Relaxed crystal structures

Ag2Al2SeS3 (C2), relaxed in B3LYP:
{"group": "C2", "cell": {"a": 12.122, "b": 5.858, "c": 5.94, "beta": 118.46}, "sites": [["Ag", "4c", 0.1304, 0, 0.8713], ["Al", "4c", 0.1278, 0.5165, 0.3838], ["Se", "2a", 0, 0.3028, 0], ["S", "2b", 0, 0.7121, 0.5], ["S", "4c", 0.2502, 0.2644, 0.6966]]}

NaAlTe2 (I4/mcm), relaxed in B3LYP:
{"group": "I4/mcm", "cell": {"a": 8.5, "c": 6.967}, "sites": [["Na", "4a", 0, 0, 0.25], ["Al", "4b", 0, 0.5, 0.25], ["Te", "8h", 0.1669, 0.6669, 0]]}

AgAlTe2 (I-42d), relaxed in B3LYP:
{"group": "I-42d", "cell": {"a": 6.5, "c": 12.277}, "sites": [["Ag", "4a", 0, 0, 0], ["Al", "4b", 0, 0, 0.5], ["Te", "8d", 0.278, 0.25, 0.125]]}

CuAlSeS (I212121), relaxed in B3LYP:
{"group": "I2_12_12_1", "cell": {"a": 5.586, "b": 5.552, "c": 10.887}, "sites": [["Cu", "4c", 0, 0.25, 0.137], ["Al", "4c", 0, 0.25, 0.6299], ["Se", "4b", 0.25, 0.5067, 0], ["S", "4a", 0.2705, 0, 0.25]]}

KAlTe2 (I4/mcm), relaxed in B3LYP:
{"group": "I4/mcm", "cell": {"a": 8.929, "c": 7.095}, "sites": [["K", "4a", 0, 0, 0.25], ["Al", "4b", 0, 0.5, 0.25], ["Te", "8h", 0.1577, 0.6577, 0]]}

NaAlSe2 (I4/mcm), relaxed in B3LYP:
{"group": "I4/mcm", "cell": {"a": 7.823, "c": 6.422}, "sites": [["Na", "4a", 0, 0, 0.25], ["Al", "4b", 0, 0.5, 0.25], ["Se", "8h", 0.164, 0.664, 0]]}

AgAlS2 (I-42d), relaxed in B3LYP:
{"group": "I-42d", "cell": {"a": 5.825, "c": 10.523}, "sites": [["Ag", "4a", 0, 0, 0], ["Al", "4b", 0, 0, 0.5], ["S", "8d", 0.3015, 0.25, 0.125]]}

LiAlTe2 (I-42d), relaxed in B3LYP:
{"group": "I-42d", "cell": {"a": 6.43, "c": 12.051}, "sites": [["Li", "4a", 0, 0, 0], ["Al", "4b", 0, 0, 0.5], ["Te", "8d", 0.2702, 0.25, 0.125]]}

Cu2GaAlSe2S2 (C2), relaxed in B3LYP:
{"group": "C2", "cell": {"a": 7.891, "b": 10.939, "c": 5.602, "beta": 135.17}, "sites": [["Cu", "2a", 0, 0, 0], ["Cu", "2b", 0, 0.2754, 0.5], ["Ga", "2a", 0, 0.511, 0], ["Al", "2b", 0, 0.7694, 0.5], ["Se", "4c", 0.2521, 0.1401, 1.0058], ["S", "4c", 0.2478, 0.8874, 0.5143]]}

CuAlSe2 (I-42d), relaxed in B3LYP:
{"group": "I-42d", "cell": {"a": 5.725, "c": 11.184}, "sites": [["Cu", "4a", 0, 0, 0], ["Al", "4b", 0, 0, 0.5], ["Se", "8d", 0.2611, 0.25, 0.125]]}

CuAlTe2 (I-42d), relaxed in B3LYP:
{"group": "I-42d", "cell": {"a": 6.176, "c": 12.178}, "sites": [["Cu", "4a", 0, 0, 0], ["Al", "4b", 0, 0, 0.5], ["Te", "8d", 0.2503, 0.25, 0.125]]}
